Crystal record: GdRuGe2 (P21/m)

GdRuGe2 was derived from LaRuGe2 (P21/m; itself a constructed crystal) by replacing La by Gd.

Method
PBEsol: plane-wave DFT (VASP), gave the structure
MACE-MPA-0: machine-learned potential, relaxed for itself
r2SCAN: meta-GGA DFT (VASP), at the PBEsol geometry

Computing times, on virtual CPUs of a shared Intel Xeon server
Method | k-points | One run
PBEsol (VASP) | 8×8×5 | not given
r2SCAN (VASP) | 8×8×5 | not given
MS-B86bl (VASP) | 8×8×5 | not given
MACE-MPA-0 | n/a | under 1 s on 1 CPU
PBEsol+DMFT (w2dynamics) | 8×8×4 | 10 min on 8 CPUs
One run is the wall time to compute the 8-atom cell from scratch, at fixed geometry with those k-points, plus any analysis of its bands, orbitals and charges, which differs between methods. DMFT's k-points and times are for primitive cells, which can have fewer atoms, and one run covers its bands and all the iterations of its loop.

PBEsol: Without U the 4f levels lie too near the Fermi level. r2SCAN: Without U the 4f levels lie too near the Fermi level. The density of states is a broadened average over interpolated bands, and can be 20% or more from the value at the Fermi level itself. The spins were started parallel, and another order may lie lower.

Structure
The crystal is monoclinic (P21/m). Its primitive cell in POSCAR format:
GdRuGe2
1.0
4.4453 0 -0.0208
0 4.2828 0
-1.9319 0 8.0424
Ge Ru Gd
4 2 2
Direct
0.4452 0.75 0.909
0.5548 0.25 0.091
0.8239 0.75 0.4994
0.1761 0.25 0.5006
0.3878 0.75 0.6145
0.6122 0.25 0.3855
0.113 0.75 0.207
0.887 0.25 0.793

Properties
Property | PBEsol | MACE-MPA-0 | r2SCAN
Formation energy (eV/atom) | −0.663 | −0.620 | n/a
Spin moment per atom (μB) | 1.75 | n/a | 1.78
Volume per atom (Å³) | 19.12 | 19.84 | n/a
Bulk modulus (GPa) | n/a | 106 | n/a
Density of states at E_F (states/eV per atom) | 0.44 | n/a | 0.33

It has no band gap in PBEsol, and the states at the Fermi level are mainly Ru d and Gd f. OFR2 in the program VASP has no result, as it failed a test of convergence. Dynamical mean-field theory (PBEsol+DMFT in w2dynamics; U = 4.7 eV and J = 0.62 eV on Ru d; no 4f states) describes the paramagnet at 600 K. Such results depend on U and J. The paramagnet is a Fermi liquid. It has a mass enhancement of 1.0 and no large unscreened d moment.

Stability
At 0 K, MACE-MPA-0 finds no imaginary vibration in a supercell of 32 atoms.